Relaxed structures: Fm-3m TiC(100) on I-43d Th3P4(100)

8 cells of TiC(100) on 1 of Th3P4(100), with [010] along [001]; the film is strained by +0.0% and +0.0% in the plane and +0.2% along its normal. The learned potential PET-MAD placed the film on the substrate, for up to three pairs of terminations. DFT then relaxed up to 6 Å on each side of the interface, with the rest of the substrate held and the rest of the film rigid, and the same atoms of each slab alone.

The interface (48 C, 44 P, 33 Th and 48 Ti atoms), relaxed in r2SCAN+rVV10:
173
Lattice="8.6495 0 0 0 8.6495 0 0 0 50.4" pbc="T T F"
Th 4.012 1.067 7.4
P 3.296 7.074 7.566
P 1.468 1.735 7.761
Th 2.147 4.501 8.368
P 4.912 3.606 8.478
P 8.042 4.973 8.641
Th 5.563 6.391 9.227
Th 7.559 2.199 9.266
P 4.982 0.603 9.937
P 7.952 8.011 9.887
Th 2.078 8.625 10.275
P 1.489 2.854 10.775
P 2.863 5.871 10.759
Th 4.309 3.215 11.407
Th 8.644 5.421 11.431
P 7.156 2.82 12.042
P 5.806 5.821 12.048
Th 6.491 8.647 12.464
P 3.647 0.678 12.882
P 0.678 7.971 12.882
Th 1.081 2.162 13.56
Th 3.244 6.487 13.56
P 3.647 3.647 14.238
P 0.678 5.003 14.238
Th 6.487 4.325 14.641
P 7.165 1.484 15.044
P 5.809 7.165 15.044
Th 4.325 1.081 15.722
Th 0 7.568 15.722
P 1.484 1.484 16.4
P 2.841 7.165 16.4
Th 2.162 4.325 16.803
P 5.003 3.647 17.206
P 7.971 5.003 17.206
Th 7.568 2.162 17.884
Th 5.406 6.487 17.884
P 5.003 0.678 18.563
P 7.971 7.971 18.563
Th 2.162 0 18.966
P 1.484 2.841 19.369
P 2.841 5.809 19.369
Th 4.325 3.244 20.047
Th 0 5.406 20.047
P 7.165 2.841 20.725
P 5.809 5.809 20.725
Th 6.487 0 21.128
P 3.647 0.678 21.531
P 0.678 7.971 21.531
Th 1.081 2.162 22.209
Th 3.244 6.487 22.209
P 3.647 3.647 22.887
P 0.678 5.003 22.887
Th 6.487 4.325 23.29
P 7.165 1.484 23.693
P 5.809 7.165 23.693
Th 4.325 1.081 24.372
Th 0 7.568 24.372
P 1.484 1.484 25.05
P 2.841 7.165 25.05
Th 2.182 4.343 25.394
P 4.977 3.59 25.906
P 7.962 4.999 25.861
Th 7.548 2.13 26.515
Th 5.379 6.426 26.535
P 4.945 0.69 27.237
P 8.067 7.956 27.345
Th 2.258 8.491 27.535
P 1.597 2.876 27.775
P 2.792 5.751 27.961
Th 8.585 5.25 28.691
Th 4.288 3.422 28.878
P 7.038 2.741 29.314
P 5.786 5.765 29.292
Th 6.303 8.491 29.702
Th 0.827 1.734 30.059
P 3.557 0.929 30.382
P 0.525 7.403 30.518
C 2.937 0.755 32.112
C 7.28 0.745 32.151
C 0.823 2.915 32.162
C 5.136 2.972 32.197
C 3.011 5.091 32.165
Ti 5.174 5.118 32.226
C 7.343 5.077 32.24
C 5.193 7.286 32.189
Ti 7.262 2.949 32.264
Ti 3.018 2.954 32.338
Ti 0.843 5.053 32.349
C 0.832 7.211 32.307
Ti 3.03 7.21 32.32
Ti 5.163 0.78 32.427
Ti 7.312 7.194 32.424
Ti 0.757 0.7 32.541
C 5.143 0.765 34.438
C 2.993 2.919 34.393
Ti 5.155 2.945 34.448
C 7.307 2.915 34.394
C 0.837 5.063 34.4
C 5.156 5.086 34.388
C 3.003 7.239 34.377
C 7.316 7.228 34.445
C 0.824 0.743 34.474
Ti 3.003 0.757 34.483
Ti 7.291 0.765 34.495
Ti 0.82 2.925 34.469
Ti 3.011 5.075 34.452
Ti 7.307 5.056 34.452
Ti 0.834 7.211 34.476
Ti 5.153 7.229 34.462
Ti 0.828 0.754 36.623
C 2.993 0.754 36.57
Ti 5.15 0.752 36.611
C 7.314 0.754 36.581
C 0.828 2.912 36.578
Ti 2.992 2.917 36.603
C 5.151 2.922 36.578
Ti 7.313 2.916 36.599
Ti 0.832 5.072 36.603
C 2.993 5.08 36.569
Ti 5.154 5.079 36.596
C 7.316 5.074 36.578
C 0.832 7.233 36.585
Ti 2.994 7.233 36.605
C 5.152 7.24 36.58
Ti 7.316 7.234 36.608
Ti 2.991 0.753 38.747
Ti 7.316 0.753 38.747
Ti 0.829 2.915 38.747
Ti 5.154 2.915 38.747
Ti 2.991 5.078 38.747
Ti 7.316 5.078 38.747
Ti 0.829 7.24 38.747
Ti 5.154 7.24 38.747
C 0.83 0.751 38.755
C 5.154 0.751 38.755
C 2.992 2.914 38.755
C 7.317 2.914 38.755
C 0.83 5.076 38.755
C 5.154 5.076 38.755
C 2.992 7.239 38.755
C 7.317 7.239 38.755
Ti 0.829 0.753 40.892
C 2.99 0.752 40.908
Ti 5.153 0.753 40.892
C 7.315 0.752 40.908
C 0.828 2.914 40.908
Ti 2.991 2.915 40.892
C 5.153 2.914 40.908
Ti 7.316 2.915 40.892
Ti 0.829 5.077 40.892
C 2.99 5.076 40.908
Ti 5.153 5.077 40.892
C 7.315 5.076 40.908
C 0.828 7.239 40.908
Ti 2.991 7.24 40.892
C 5.153 7.239 40.908
Ti 7.316 7.24 40.892
Ti 2.992 0.751 42.981
Ti 7.316 0.751 42.981
Ti 0.829 2.914 42.981
Ti 5.154 2.914 42.981
Ti 2.992 5.076 42.981
Ti 7.316 5.076 42.981
Ti 0.829 7.239 42.981
Ti 5.154 7.239 42.981
C 0.829 0.752 43.081
C 5.154 0.752 43.081
C 2.991 2.915 43.081
C 7.316 2.915 43.081
C 0.829 5.077 43.081
C 5.154 5.077 43.081
C 2.991 7.239 43.081
C 7.316 7.239 43.081

The strained slab of Fm-3m TiC(100) alone (48 C and 48 Ti atoms), relaxed in r2SCAN+rVV10:
96
Lattice="8.6495 0 0 0 8.6495 0 0 0 24" pbc="T T F"
C 2.983 0.726 6.592
C 7.308 0.726 6.592
C 0.821 2.888 6.592
C 5.146 2.888 6.592
C 2.983 5.051 6.591
C 7.308 5.051 6.592
C 0.821 7.213 6.591
C 5.146 7.213 6.592
Ti 0.821 0.726 6.684
Ti 5.146 0.726 6.684
Ti 2.983 2.888 6.684
Ti 7.308 2.888 6.684
Ti 0.821 5.051 6.684
Ti 5.146 5.05 6.684
Ti 2.983 7.213 6.684
Ti 7.308 7.213 6.684
C 0.821 0.726 8.756
Ti 2.983 0.726 8.778
C 5.146 0.726 8.756
Ti 7.308 0.726 8.778
Ti 0.821 2.888 8.778
C 2.983 2.888 8.757
Ti 5.146 2.888 8.778
C 7.308 2.888 8.756
C 0.821 5.05 8.757
Ti 2.983 5.05 8.778
C 5.146 5.05 8.757
Ti 7.308 5.051 8.778
Ti 0.821 7.213 8.778
C 2.983 7.213 8.757
Ti 5.146 7.213 8.778
C 7.308 7.213 8.756
Ti 0.821 0.726 10.927
C 2.983 0.726 10.913
Ti 5.146 0.726 10.927
C 7.308 0.726 10.913
C 0.821 2.888 10.913
Ti 2.983 2.888 10.927
C 5.146 2.888 10.913
Ti 7.308 2.888 10.927
Ti 0.821 5.05 10.927
C 2.983 5.05 10.913
Ti 5.146 5.05 10.927
C 7.308 5.05 10.913
C 0.821 7.213 10.913
Ti 2.983 7.213 10.927
C 5.146 7.213 10.913
Ti 7.308 7.213 10.927
C 0.822 0.725 13.087
Ti 2.983 0.726 13.079
C 5.146 0.725 13.087
Ti 7.308 0.726 13.079
Ti 0.821 2.889 13.079
C 2.984 2.887 13.087
Ti 5.146 2.889 13.079
C 7.309 2.887 13.087
C 0.822 5.05 13.087
C 5.146 5.05 13.087
Ti 2.983 5.051 13.079
Ti 7.308 5.051 13.079
Ti 0.821 7.213 13.079
C 2.984 7.212 13.087
Ti 5.146 7.213 13.079
C 7.309 7.212 13.087
Ti 0.821 0.726 15.225
C 2.983 0.725 15.241
Ti 5.146 0.726 15.225
C 7.308 0.725 15.241
C 0.82 2.887 15.241
Ti 2.983 2.888 15.225
C 5.145 2.887 15.241
Ti 7.308 2.888 15.225
C 2.983 5.05 15.241
C 7.308 5.05 15.241
Ti 0.821 5.051 15.225
Ti 5.146 5.051 15.225
C 0.82 7.212 15.241
Ti 2.983 7.213 15.225
C 5.145 7.212 15.241
Ti 7.308 7.213 15.225
Ti 2.984 0.725 17.314
Ti 7.309 0.725 17.314
Ti 0.821 2.887 17.314
Ti 5.146 2.887 17.314
Ti 2.984 5.049 17.314
Ti 7.309 5.049 17.314
Ti 0.821 7.212 17.314
Ti 5.146 7.212 17.314
C 0.821 0.726 17.413
C 5.146 0.726 17.413
C 2.984 2.888 17.413
C 7.308 2.888 17.413
C 0.821 5.05 17.413
C 5.146 5.05 17.413
C 2.984 7.213 17.413
C 7.308 7.213 17.413
